Relaxed surfaces of Zr3Re3OsBe2 (P4322)

Miller indices refer to the conventional cell with roughly a = 5.1 Å, c = 21.7 Å. A slab's termination, or an adsorbate's site, needn't be the most stable one. Unless it was free, the lattice is the bulk crystal's, which may come from another functional.

A (100) slab (16 Be, 8 Os, 24 Re and 24 Zr atoms), relaxed in r2SCAN:
72
Lattice="5.1281 0 0 0 21.7098 0 0 0 25.3466" pbc="T T F"
Os 3.824 11.288 7.749
Be 1.3 14.558 7.774
Be 3.795 18.078 7.827
Zr 1.292 11.787 8.74
Zr 3.835 13.727 8.705
Os 2.542 16.296 8.77
Re 5.122 16.313 8.813
Zr 1.251 18.902 8.839
Zr 1.362 4.389 8.891
Zr 3.813 6.42 8.886
Zr 3.773 20.774 8.868
Re 5.119 9.003 9.047
Be 2.514 9.072 9.019
Re 0.025 1.762 9.061
Be 2.587 1.756 9.071
Re 1.323 21.631 10.009
Re 3.808 3.595 10.071
Re 1.353 7.202 10.05
Re 3.796 10.882 10.074
Re 1.289 14.382 10.141
Re 3.764 18.137 10.183
Zr 3.807 0.83 11.376
Zr 1.263 2.654 11.38
Re 0.018 5.393 11.365
Zr 3.859 8.148 11.376
Zr 1.301 9.991 11.36
Be 2.552 12.644 11.398
Re 5.124 12.685 11.428
Zr 3.82 15.377 11.421
Zr 1.253 17.146 11.441
Be 2.548 19.899 11.398
Re 5.107 19.86 11.408
Os 2.583 5.395 11.48
Be 3.863 3.612 12.687
Be 1.285 7.206 12.666
Os 3.792 10.82 12.667
Be 1.265 14.467 12.66
Be 3.843 18.061 12.68
Os 1.337 21.675 12.68
Re 0.004 1.83 13.918
Be 2.576 1.789 13.949
Zr 1.308 4.522 13.925
Zr 3.875 6.291 13.906
Re 0.021 9.005 13.939
Be 2.58 9.044 13.948
Os 2.545 16.25 13.867
Zr 1.321 11.685 13.97
Zr 3.865 13.508 13.967
Re 5.11 16.248 13.982
Zr 1.27 19.003 13.97
Zr 3.827 20.846 13.986
Re 3.839 3.527 15.206
Re 1.364 7.282 15.163
Re 1.332 0.028 15.273
Re 3.805 10.776 15.338
Re 1.32 14.45 15.276
Re 3.775 18.056 15.296
Be 2.541 12.611 16.275
Re 5.103 12.617 16.285
Re 0.009 19.858 16.299
Be 2.615 19.927 16.328
Re 0.006 5.459 16.533
Zr 3.877 8.047 16.508
Zr 1.355 9.92 16.478
Zr 3.766 15.244 16.455
Zr 1.315 17.275 16.461
Zr 3.836 0.932 16.607
Zr 1.293 2.872 16.641
Os 2.586 5.441 16.577
Be 1.333 7.223 17.52
Os 1.304 0.433 17.597
Be 3.828 3.703 17.572

A (100) slab (16 Be, 8 Os, 24 Re and 24 Zr atoms), relaxed in r2SCAN:
72
Lattice="5.1281 0 0 0 21.7098 0 0 0 25.3466" pbc="T T F"
Os 3.933 11.087 7.842
Be 1.336 14.497 7.769
Be 1.27 7.277 7.899
Zr 1.341 11.683 8.825
Zr 3.859 13.593 8.778
Os 2.54 16.202 8.808
Zr 3.775 20.834 8.813
Zr 1.377 4.512 8.854
Zr 3.824 6.469 8.866
Re 5.12 16.236 8.858
Zr 1.26 18.91 8.869
Re 0.016 1.825 8.991
Be 2.578 1.833 8.989
Re 0.021 8.972 8.951
Be 2.556 9.052 9.051
Re 1.331 21.683 9.923
Re 3.817 3.663 10.024
Re 3.764 18.127 10.014
Re 1.287 14.329 10.146
Re 1.333 7.303 10.23
Re 3.818 10.856 10.225
Zr 3.795 0.878 11.287
Zr 1.251 2.708 11.302
Be 2.564 19.914 11.261
Re 5.112 19.861 11.287
Re 0.025 5.43 11.41
Zr 3.808 15.322 11.43
Zr 1.25 17.132 11.378
Os 2.608 5.426 11.505
Zr 3.885 8.166 11.469
Zr 1.329 9.999 11.481
Be 2.555 12.653 11.459
Re 5.125 12.682 11.502
Be 3.854 18.067 12.571
Os 1.327 21.682 12.571
Be 3.854 3.611 12.67
Be 1.274 14.466 12.677
Be 1.274 7.213 12.776
Os 3.801 10.827 12.776
Re 0.003 1.827 13.845
Os 2.52 16.281 13.842
Be 2.573 1.799 13.888
Zr 1.321 4.467 13.917
Re 5.103 16.285 13.936
Zr 1.243 19.021 13.877
Zr 3.799 20.854 13.866
Zr 3.878 6.277 13.969
Zr 3.877 13.562 14.044
Re 0.016 9.006 14.06
Be 2.564 9.059 14.086
Zr 1.333 11.733 14.059
Re 1.31 0.001 15.121
Re 3.795 18.157 15.116
Re 3.841 3.474 15.201
Re 1.364 7.272 15.332
Re 1.311 14.518 15.322
Re 3.797 10.828 15.423
Be 2.572 19.906 16.295
Be 2.55 12.688 16.358
Re 5.112 12.68 16.355
Re 5.107 19.827 16.396
Zr 3.787 0.829 16.521
Os 2.588 5.347 16.539
Re 0.008 5.381 16.489
Zr 3.869 8.055 16.477
Zr 1.353 9.979 16.534
Zr 3.751 15.367 16.493
Zr 1.304 17.324 16.481
Zr 1.269 2.738 16.569
Be 3.858 18.132 17.447
Os 1.195 0.232 17.504
Be 3.792 3.642 17.577

A (001) slab (8 Be, 4 Os, 12 Re and 12 Zr atoms), relaxed in r2SCAN with the first 21 atoms held:
36
Lattice="5.1281 0 0 0 5.1281 0 0 0 35.7868" pbc="T T F"
Zr 1.297 1.295 12.005
Be 2.519 3.856 12.927
Re 5.107 3.828 12.962
Zr 3.871 1.257 13.827
Re 1.3 0.021 14.693
Be 1.272 2.609 14.727
Zr 3.833 3.832 15.65
Re 0 1.316 16.541
Os 2.564 1.38 16.541
Zr 1.295 3.832 17.432
Re 3.828 0.021 18.389
Be 3.856 2.609 18.355
Zr 1.257 1.257 19.255
Re 0.021 3.828 20.12
Be 2.609 3.856 20.155
Zr 3.832 1.295 21.078
Re 1.316 0 21.969
Os 1.38 2.564 21.969
Zr 3.832 3.833 22.859
Re 0.021 1.3 23.817
Be 2.609 1.272 23.782
Re 1.215 5.071 7.717
Be 1.179 2.622 7.775
Zr 3.859 3.825 8.358
Re 5.112 1.28 9.29
Be 2.492 1.228 9.361
Zr 1.298 3.863 10.166
Os 3.753 2.558 11.1
Re 3.808 5.116 11.113
Zr 1.278 3.852 24.674
Re 3.869 0.012 25.594
Be 3.895 2.539 25.603
Zr 1.266 1.298 26.472
Os 2.518 3.752 27.333
Re 0.052 3.807 27.383
Zr 3.799 1.417 28.125

A (101) slab (24 Be, 12 Os, 36 Re and 36 Zr atoms), relaxed in r2SCAN with the first 52 atoms held:
108
Lattice="5.1281 0 0 0 22.3072 0 0 0 30.651" pbc="T T F"
Os 3.748 8.796 11.704
Re 1.316 19.949 11.704
Zr 3.833 4.089 11.895
Zr 1.295 15.236 11.923
Re 3.828 1.121 12.547
Be 2.519 6.734 12.544
Re 5.107 6.707 12.509
Be 1.272 12.323 12.491
Re 0.021 17.852 12.545
Be 2.609 17.892 12.525
Zr 1.297 9.371 13.143
Zr 3.832 20.519 13.17
Be 3.856 15.854 13.325
Re 1.3 4.718 13.397
Zr 3.871 11.137 13.6
Zr 1.257 22.301 13.552
Os 2.564 13.806 14.104
Re 0 2.622 14.233
Re 3.812 8.206 14.199
Re 0 13.791 14.166
Os 1.38 19.36 14.199
Os 2.564 2.607 14.294
Zr 3.871 5.276 14.799
Zr 1.257 16.419 14.847
Re 1.3 11.695 15.002
Be 3.856 0.559 15.074
Zr 3.832 18.201 15.229
Zr 1.297 7.042 15.255
Be 1.272 4.09 15.908
Be 2.519 9.679 15.855
Re 5.107 9.706 15.89
Re 3.828 15.292 15.851
Be 2.609 20.828 15.873
Re 0.021 20.868 15.854
Zr 1.295 1.177 16.476
Zr 3.833 12.323 16.504
Os 3.748 7.617 16.695
Re 1.316 18.771 16.695
Zr 3.833 2.911 16.885
Zr 1.295 14.057 16.914
Re 5.107 5.528 17.5
Be 2.519 5.555 17.535
Be 1.272 11.144 17.481
Re 0.021 16.673 17.535
Be 2.609 16.713 17.516
Re 3.828 22.249 17.538
Zr 1.297 8.192 18.134
Zr 3.832 19.34 18.16
Be 3.856 14.675 18.315
Re 1.3 3.539 18.388
Zr 1.257 21.123 18.542
Zr 3.871 9.958 18.59
Re 5.075 7.811 7.828
Be 2.45 7.886 7.838
Be 1.286 13.461 7.822
Zr 1.301 10.498 8.26
Re 1.304 5.83 8.48
Zr 3.817 12.38 8.627
Be 3.802 16.939 8.596
Zr 1.084 1.368 8.708
Re 3.793 9.394 9.133
Os 2.548 14.991 9.136
Re 4.987 3.744 9.226
Re 5.105 14.971 9.183
Os 2.499 3.704 9.347
Os 1.265 20.447 9.369
Zr 3.837 6.35 9.729
Zr 1.283 17.554 9.714
Re 1.33 12.828 10.07
Be 3.833 1.826 10.18
Zr 3.799 19.483 10.168
Zr 1.284 8.169 10.279
Be 1.188 5.216 10.848
Be 2.556 10.82 10.839
Re 5.127 22.118 10.836
Re 5.121 10.866 10.882
Re 3.832 16.513 10.903
Be 2.59 22.053 10.908
Zr 1.275 2.364 11.515
Zr 3.857 13.512 11.515
Os 2.586 12.652 19.088
Re 3.792 7.02 19.157
Re 0.017 12.623 19.211
Os 1.366 18.201 19.174
Re 0.015 1.403 19.256
Os 2.574 1.393 19.289
Zr 3.874 4.041 19.815
Zr 1.29 15.295 19.813
Be 3.829 21.66 20.011
Re 1.354 10.569 20.076
Zr 3.837 17.072 20.224
Zr 1.332 5.868 20.326
Be 2.537 8.524 20.662
Re 0.013 8.567 20.686
Be 1.319 2.792 20.786
Be 2.584 19.681 20.768
Re 5.103 19.702 20.836
Re 3.831 14.097 20.878
Os 3.908 6.152 21.387
Zr 3.826 11.072 21.399
Zr 1.308 22.138 21.473
Re 1.353 17.692 21.724
Zr 3.859 1.528 21.788
Zr 1.394 13.071 21.857
Re 0.031 15.704 22.288
Be 2.596 15.684 22.267
Re 3.83 21.141 22.321
Zr 3.798 18.235 23.016

A (103) slab (24 Be, 12 Os, 36 Re and 36 Zr atoms), relaxed in r2SCAN with the first 43 atoms held:
108
Lattice="5.1281 0 0 0 26.608 0 0 0 27.5908" pbc="T T F"
Zr 1.297 1.438 11.684
Zr 3.833 5.879 11.723
Zr 1.257 10.296 11.723
Zr 3.832 14.726 11.706
Zr 1.295 19.199 11.699
Zr 3.871 23.629 11.683
Be 1.272 4.419 12.186
Re 3.828 8.875 12.231
Os 1.38 13.266 12.226
Re 3.828 17.656 12.221
Re 3.812 26.57 12.226
Be 1.272 22.113 12.266
Zr 3.832 11.805 12.746
Zr 1.257 16.235 12.729
Zr 3.833 20.653 12.729
Zr 3.871 2.903 12.769
Zr 1.295 7.332 12.753
Zr 1.297 25.094 12.768
Os 2.564 5.188 14.238
Be 2.519 0.706 14.313
Re 1.3 2.894 14.278
Re 0 5.151 14.29
Be 3.856 7.379 14.284
Re 0.021 9.523 14.31
Be 2.609 9.568 14.307
Re 1.316 11.783 14.318
Re 0.021 14.043 14.326
Be 2.609 13.999 14.329
Re 0 18.415 14.346
Re 5.107 22.849 14.28
Be 2.519 22.861 14.323
Os 3.748 25.087 14.318
Re 5.107 0.718 14.356
Be 3.856 16.188 14.352
Os 2.564 18.379 14.398
Re 1.3 20.672 14.358
Zr 3.833 2.914 15.907
Zr 1.257 7.331 15.907
Zr 3.832 11.761 15.89
Zr 1.295 16.234 15.883
Zr 3.871 20.664 15.867
Zr 1.297 25.081 15.868
Be 1.272 1.454 16.37
Zr 1.334 13.329 7.602
Zr 1.294 4.372 7.662
Zr 3.994 17.623 7.707
Re 3.891 3.112 8.128
Re 3.933 11.982 8.114
Os 1.519 16.281 8.071
Re 4.008 20.437 8.137
Be 1.281 7.258 8.241
Be 1.347 25.117 8.433
Zr 1.321 1.403 8.622
Zr 3.786 5.893 8.631
Zr 1.241 10.241 8.583
Zr 3.842 14.738 8.625
Zr 1.405 19.192 8.605
Zr 3.802 23.6 8.664
Re 5.091 8.133 10.046
Os 2.573 8.196 10.038
Os 3.729 1.421 10.069
Be 2.52 3.682 10.134
Re 1.308 5.858 10.145
Be 3.857 10.361 10.15
Re 0.015 12.469 10.125
Be 2.585 12.532 10.11
Re 1.333 14.746 10.128
Re 0.014 21.35 10.099
Re 5.092 25.802 10.082
Re 5.11 3.676 10.176
Re 0.046 16.99 10.19
Be 2.637 16.97 10.164
Be 3.886 19.128 10.174
Os 2.564 21.301 10.208
Re 1.337 23.595 10.193
Be 2.506 25.816 10.209
Re 3.811 5.91 16.43
Os 1.371 10.281 16.4
Re 3.845 14.712 16.382
Be 1.261 19.123 16.427
Re 3.805 23.627 16.395
Zr 1.259 13.251 16.901
Zr 3.868 17.698 16.892
Zr 3.871 26.574 16.888
Zr 1.297 4.39 17.108
Zr 3.837 8.895 17.102
Zr 1.314 22.112 17.12
Be 3.814 4.297 18.263
Be 2.492 6.698 18.254
Re 0.023 6.756 18.3
Be 2.543 24.463 18.349
Os 2.605 2.164 18.357
Re 5.112 2.162 18.449
Be 2.613 11.182 18.384
Be 3.851 13.205 18.412
Be 2.562 19.822 18.366
Re 5.081 19.824 18.42
Os 3.911 22.022 18.382
Re 1.247 26.501 18.423
Re 1.345 8.925 18.475
Re 0.052 11.184 18.494
Re 1.277 17.662 18.487
Re 5.074 24.393 18.511
Os 2.519 15.399 18.586
Re 5.025 15.443 18.597
Zr 3.667 26.492 19.831
Zr 1.2 13.256 19.851
Zr 3.752 17.81 19.858

A (110) slab (24 Be, 12 Os, 36 Re and 36 Zr atoms), relaxed in r2SCAN:
108
Lattice="7.2522 0 0 0 21.7098 0 0 0 25.948" pbc="T T F"
Zr 3.626 2.714 7.669
Zr 6.938 5.989 7.778
Zr 0.314 21.149 7.778
Re 6.161 10.875 8.428
Re 1.091 16.262 8.428
Re 1.004 1.979 8.546
Re 6.249 3.448 8.546
Os 2.996 0.1 8.62
Os 4.256 5.328 8.62
Re 0.435 8.885 8.629
Be 4.444 12.742 8.595
Be 2.808 14.395 8.595
Re 6.817 18.252 8.629
Be 2.499 6.92 8.719
Be 4.754 20.217 8.719
Zr 1.819 11.692 9.222
Zr 5.433 15.445 9.222
Zr 5.18 8.09 9.309
Zr 2.072 19.047 9.309
Zr 5.464 1.001 9.522
Zr 1.788 4.426 9.522
Os 4.354 10.823 10.056
Re 6.37 12.702 10.111
Re 0.882 14.435 10.111
Os 2.898 16.314 10.056
Be 2.504 8.972 10.246
Be 4.748 18.165 10.246
Re 0.745 7.168 10.321
Re 6.508 19.969 10.321
Re 1.059 0.052 10.366
Be 2.817 1.87 10.391
Be 4.435 3.558 10.391
Re 6.193 5.376 10.366
Zr 3.626 13.569 11.022
Zr 7.111 9.967 11.055
Zr 0.141 17.17 11.055
Zr 3.525 6.269 11.234
Zr 3.727 20.868 11.234
Zr 0 2.714 11.291
Re 2.581 10.83 11.921
Be 0.874 12.672 11.884
Be 6.379 14.465 11.884
Re 4.671 16.307 11.921
Re 4.391 9.004 12.016
Re 2.862 18.133 12.016
Be 6.158 7.22 12.133
Be 1.094 19.917 12.133
Os 6.503 0.026 12.234
Re 4.576 1.843 12.229
Re 2.676 3.584 12.229
Os 0.749 5.401 12.234
Zr 5.389 11.738 12.875
Zr 1.863 15.399 12.875
Zr 1.67 8.141 12.974
Zr 5.582 18.996 12.974
Zr 1.863 0.883 13.073
Zr 5.389 4.545 13.073
Os 0.749 10.881 13.714
Re 2.676 12.698 13.719
Re 4.576 14.439 13.719
Os 6.503 16.256 13.714
Be 6.158 9.063 13.815
Be 1.094 18.075 13.815
Re 4.391 7.278 13.932
Re 2.862 19.859 13.932
Re 2.581 5.452 14.027
Re 4.671 21.685 14.027
Be 6.379 1.817 14.064
Be 0.874 3.61 14.064
Zr 3.525 10.013 14.714
Zr 0 13.569 14.657
Zr 3.727 17.124 14.714
Zr 3.626 2.714 14.926
Zr 7.111 6.316 14.893
Zr 0.141 20.822 14.893
Re 0.745 9.114 15.627
Re 6.193 10.907 15.582
Be 4.435 12.724 15.557
Be 2.817 14.413 15.557
Re 1.059 16.23 15.582
Re 6.508 18.023 15.627
Be 2.504 7.31 15.702
Be 4.748 19.827 15.702
Re 0.882 1.847 15.837
Re 6.37 3.58 15.837
Os 4.354 5.459 15.892
Os 2.898 21.678 15.892
Zr 1.788 11.856 16.426
Zr 5.464 15.281 16.426
Zr 5.18 8.192 16.639
Zr 2.072 18.945 16.639
Zr 5.433 0.837 16.726
Zr 1.819 4.59 16.726
Be 2.499 9.362 17.229
Be 4.754 17.775 17.229
Re 0.435 7.397 17.319
Os 4.256 10.955 17.328
Os 2.996 16.182 17.328
Re 6.817 19.74 17.319
Be 2.808 1.887 17.353
Be 4.444 3.541 17.353
Re 6.249 12.834 17.402
Re 1.004 14.303 17.402
Re 1.091 0.02 17.52
Re 6.161 5.407 17.52
Zr 6.938 10.294 18.17
Zr 0.314 16.844 18.17
Zr 3.626 13.569 18.279

A (102) slab (24 Be, 12 Os, 36 Re and 36 Zr atoms), relaxed in r2SCAN with the first 42 atoms held:
108
Lattice="5.1281 0 0 0 24.0105 0 0 0 28.6549" pbc="T T F"
Re 0 23.975 11.824
Os 2.564 23.948 11.882
Be 1.272 9.816 12.137
Zr 1.297 6.793 12.162
Zr 1.295 12.783 12.187
Be 3.856 21.782 12.218
Be 2.609 19.623 12.577
Re 0.021 19.666 12.566
Zr 3.871 2.443 12.93
Re 3.812 5.434 12.952
Zr 3.871 8.425 12.975
Re 1.316 17.439 12.952
Re 0.021 15.212 13.339
Be 2.609 15.256 13.328
Zr 1.297 4.075 13.743
Be 3.856 13.096 13.686
Zr 1.295 22.095 13.718
Be 1.272 1.052 13.768
Os 2.564 10.931 14.023
Re 0 10.904 14.08
Re 1.3 8.679 14.462
Zr 3.832 17.691 14.504
Re 3.828 20.666 14.5
Zr 3.833 23.706 14.479
Be 2.519 6.53 14.878
Re 5.107 6.55 14.918
Zr 1.257 19.356 15.248
Os 3.748 4.339 15.271
Zr 1.257 13.332 15.293
Os 1.38 16.344 15.271
Re 5.107 2.128 15.624
Be 2.519 2.147 15.664
Re 3.828 12.021 16.041
Zr 3.832 14.996 16.037
Re 1.3 -0.002 16.079
Zr 3.833 8.982 16.062
Re 0 21.784 16.461
Os 2.564 21.757 16.518
Zr 1.297 4.602 16.798
Be 1.272 7.625 16.773
Zr 1.295 10.593 16.824
Be 3.856 19.592 16.855
Zr 1.275 8.991 7.655
Zr 1.21 14.967 7.726
Be 1.246 11.942 7.756
Be 3.985 23.856 7.873
Re 0.068 21.746 8.155
Be 2.529 21.757 8.196
Re 3.865 7.714 8.331
Zr 3.869 4.78 8.447
Zr 3.772 10.662 8.366
Re 1.369 19.514 8.352
Re 0.063 17.311 8.714
Be 2.626 17.334 8.836
Zr 1.366 0.129 9.059
Zr 1.339 6.294 9.19
Be 3.885 15.34 9.182
Be 1.474 3.413 9.268
Re 5.05 13.104 9.38
Os 2.542 13.189 9.362
Zr 3.856 19.768 9.7
Zr 3.857 1.897 9.919
Re 1.315 10.879 9.858
Re 3.831 22.793 9.906
Be 2.528 8.744 10.237
Re 5.098 8.733 10.265
Os 1.378 18.535 10.637
Zr 1.3 21.453 10.625
Os 3.743 6.546 10.663
Zr 1.257 15.554 10.658
Re 0.001 4.33 10.964
Be 2.547 4.36 11.006
Re 1.335 2.178 11.388
Zr 3.854 11.2 11.412
Re 3.838 14.191 11.426
Zr 3.83 17.188 11.421
Re 0.03 17.461 17.221
Be 2.598 17.433 17.251
Zr 3.899 0.263 17.573
Re 3.817 3.281 17.565
Zr 3.85 6.231 17.585
Re 1.351 15.263 17.635
Re 0.034 13.021 17.939
Be 2.638 13.051 17.953
Be 3.861 10.917 18.313
Zr 1.292 19.948 18.359
Be 1.254 22.918 18.36
Zr 1.33 1.91 18.533
Os 2.513 8.759 18.664
Re 5.093 8.735 18.775
Re 1.301 6.488 19.064
Zr 3.87 15.517 19.104
Re 3.865 18.464 19.137
Zr 3.866 21.597 19.215
Be 2.534 4.404 19.395
Re 5.108 4.41 19.507
Os 3.903 2.094 19.817
Zr 1.378 11.099 19.879
Os 1.491 14.119 19.853
Zr 1.354 17.221 19.961
Re 0.008 23.962 20.14
Be 2.542 23.975 20.135
Zr 3.73 6.767 20.512
Re 3.97 9.975 20.546
Zr 3.968 12.83 20.477
Re 1.255 21.846 20.532
Os 2.48 19.727 20.988
Re 5.001 19.663 21.009

A (111) slab (24 Be, 12 Os, 36 Re and 36 Zr atoms), relaxed in r2SCAN with the first 40 atoms held:
108
Lattice="7.2522 0 0 3.6261 22.0105 0 0 0 25.6531" pbc="T T F"
Zr 3.625 16.039 10.906
Be 4.508 11.457 11
Be 2.745 0.439 11.077
Zr 5.474 6.835 11.187
Be 2.745 13.232 11.297
Be 4.508 2.214 11.373
Zr 7.251 19.642 11.467
Re 8.183 15.018 11.61
Re 6.321 4.005 11.658
Zr 1.833 10.39 11.781
Re 6.348 16.842 11.911
Zr 7.252 1.189 12.046
Re 8.157 5.828 11.966
Be 2.681 7.578 12.204
Be 4.571 18.575 12.254
Zr 5.419 13.986 12.382
Os 4.464 9.374 12.46
Os 10.041 20.356 12.596
Zr 3.627 4.742 12.655
Re 4.561 0.18 12.834
Re 6.318 11.186 12.83
Zr 9.03 17.542 12.975
Re 2.692 1.887 13.119
Re 8.187 12.893 13.115
Zr 7.253 8.331 13.295
Os 2.789 14.727 13.354
Os 0.837 3.699 13.49
Zr 5.419 21.097 13.568
Be 6.307 5.495 13.745
Be 4.571 16.509 13.696
Zr 3.626 11.884 13.903
Re 4.531 7.245 13.984
Re 6.348 18.241 14.039
Zr 5.459 2.683 14.168
Re 2.695 9.068 14.292
Re 8.183 20.065 14.34
Zr 7.251 15.442 14.482
Be 8.134 10.859 14.577
Be 9.997 21.852 14.653
Zr 1.848 6.238 14.763
Be 6.395 0.981 7.845
Zr 1.864 7.344 7.809
Be 0.956 2.867 8.039
Be 6.254 13.758 8.027
Re 4.586 15.52 8.126
Zr 3.926 20.341 8.081
Re 2.542 4.629 8.18
Zr 3.565 1.878 8.433
Zr 5.299 11.019 8.369
Re 4.442 6.515 8.567
Re 3.025 17.39 8.573
Be 6.289 8.103 8.767
Zr 8.987 14.647 8.847
Os 8.171 9.913 8.943
Be 8.269 19.332 8.931
Zr 7.213 5.3 9.022
Os 6.536 20.934 9.061
Re 0.979 0.805 9.269
Re 2.625 11.682 9.329
Zr 5.589 18.08 9.378
Re 4.411 13.422 9.515
Re 6.307 2.496 9.568
Zr 3.589 8.884 9.76
Os 6.398 15.314 9.757
Os 4.431 4.334 9.866
Zr 9.01 21.756 10.006
Be 2.622 6.072 10.162
Be 8.25 17.102 10.196
Zr 7.209 12.501 10.299
Re 8.144 7.82 10.431
Re 10.019 18.877 10.481
Zr 1.83 3.308 10.576
Re 6.287 9.683 10.684
Re 4.598 20.648 10.763
Be 0.858 1.638 14.943
Be 6.387 12.577 14.89
Zr 3.651 19.054 15.065
Re 4.595 14.423 15.17
Re 2.616 3.384 15.261
Zr 5.456 9.787 15.371
Re 4.515 5.26 15.524
Re 2.769 16.194 15.491
Zr 3.551 0.55 15.654
Be 6.302 7.03 15.753
Be 8.26 17.985 15.762
Zr 9.005 13.311 15.906
Os 8.149 8.798 16.029
Os 6.389 19.749 16.235
Zr 7.145 4.276 16.269
Re 2.701 10.647 16.422
Re 4.463 21.617 16.393
Re 6.256 1.351 16.587
Zr 5.603 16.989 16.592
Re 4.6 12.248 16.678
Os 4.474 3.066 16.88
Zr 3.64 7.657 16.948
Os 6.502 14.137 16.88
Be 8.282 15.693 17.033
Be 2.609 4.945 17.117
Zr 8.997 20.425 17.084
Re 8.16 6.628 17.302
Re 3.081 17.718 17.363
Zr 1.562 2.042 17.538
Zr 7.201 11.208 17.509
Re 6.291 8.559 17.657
Zr 3.843 14.68 17.825
Re 4.566 19.617 17.85
Be 4.593 10.156 17.868

A (112) slab (24 Be, 12 Os, 36 Re and 36 Zr atoms), relaxed in r2SCAN with the first 40 atoms held:
108
Lattice="7.2522 0 0 0 22.889 0 0 0 25.3791" pbc="T T F"
Be 0.881 8.869 10.926
Be 4.571 14.587 10.939
Re 4.531 3.158 11.001
Re 0.934 20.333 10.976
Zr 0.001 1.978 11.512
Be 6.307 4.849 11.51
Zr 5.459 7.694 11.531
Be 6.371 10.576 11.497
Zr 7.251 13.41 11.549
Re 6.348 16.244 11.549
Zr 5.419 19.139 11.53
Re 6.318 21.975 11.524
Os 0.837 6.584 12.042
Re 4.557 12.292 12.085
Re 0.931 17.999 12.131
Os 4.464 0.818 12.174
Be 2.681 2.552 12.707
Zr 3.627 5.423 12.704
Re 2.692 8.315 12.692
Zr 1.793 11.152 12.686
Re 2.722 14.046 12.667
Zr 3.625 16.88 12.667
Be 2.745 19.714 12.72
Zr 1.833 22.597 12.685
Re 0.904 4.243 13.216
Re 4.561 9.957 13.24
Be 0.945 15.703 13.277
Be 4.508 21.421 13.29
Zr 5.474 3.126 13.828
Re 6.321 5.995 13.805
Os 6.415 11.731 13.762
Zr 5.404 14.571 13.828
Zr 0 20.304 13.795
Re 6.321 0.257 13.851
Zr 0 8.837 13.861
Os 6.415 17.41 13.893
Re 0.904 2.009 14.44
Be 4.508 7.72 14.366
Be 0.945 13.438 14.379
Re 4.561 19.184 14.415
Re 4.186 21.422 7.845
Be 1.051 15.724 7.871
Re 2.63 0.452 8.191
Zr 3.725 3.161 8.179
Zr 3.651 14.708 8.151
Zr 1.818 20.367 8.18
Be 2.743 5.992 8.309
Zr 1.67 8.936 8.266
Be 2.68 11.774 8.318
Re 2.71 17.359 8.277
Re 0.943 13.487 8.692
Re 4.535 19.096 8.689
Os 4.485 7.744 8.788
Os 0.823 2.163 8.904
Zr 7.213 17.94 9.129
Zr 5.536 0.776 9.235
Zr 7.196 6.584 9.272
Re 6.307 9.35 9.329
Zr 5.431 12.296 9.268
Re 6.383 15.111 9.26
Be 6.328 3.611 9.408
Be 6.212 20.737 9.402
Re 4.556 5.324 9.734
Re 0.853 11.094 9.762
Be 4.562 16.821 9.902
Be 0.921 22.631 9.935
Re 2.632 7.168 10.336
Os 2.779 12.933 10.312
Re 2.74 1.394 10.442
Zr 1.814 4.271 10.385
Zr 3.577 10.041 10.408
Zr 1.822 15.737 10.433
Zr 3.616 21.463 10.409
Os 2.792 18.558 10.496
Zr 3.626 0.823 14.93
Be 2.62 3.749 14.987
Zr 1.812 6.535 14.978
Be 2.762 9.36 14.958
Zr 3.631 12.222 15.023
Re 2.66 15.066 14.97
Zr 1.77 17.967 14.969
Re 2.741 20.819 14.954
Os 4.473 5.471 15.555
Re 0.881 11.183 15.55
Re 4.56 16.92 15.63
Os 0.856 22.593 15.638
Be 6.383 18.744 15.962
Be 6.246 1.443 16.053
Re 6.302 7.195 16.144
Zr 5.41 9.943 16.137
Re 6.327 12.932 16.052
Zr 5.571 21.538 16.147
Zr 7.191 4.317 16.238
Zr 7.096 15.738 16.161
Be 0.897 20.274 16.442
Re 4.46 3.118 16.501
Be 4.513 14.563 16.467
Re 0.959 8.741 16.598
Os 2.734 10.468 17.029
Os 2.56 16.359 17.014
Zr 1.68 13.391 17.101
Zr 3.685 19.204 17.139
Re 2.778 22.011 17.107
Zr 1.877 2.031 17.233
Re 2.548 4.859 17.164
Zr 3.556 7.521 17.299
Be 0.944 6.526 17.519
Re 4.313 0.957 17.672
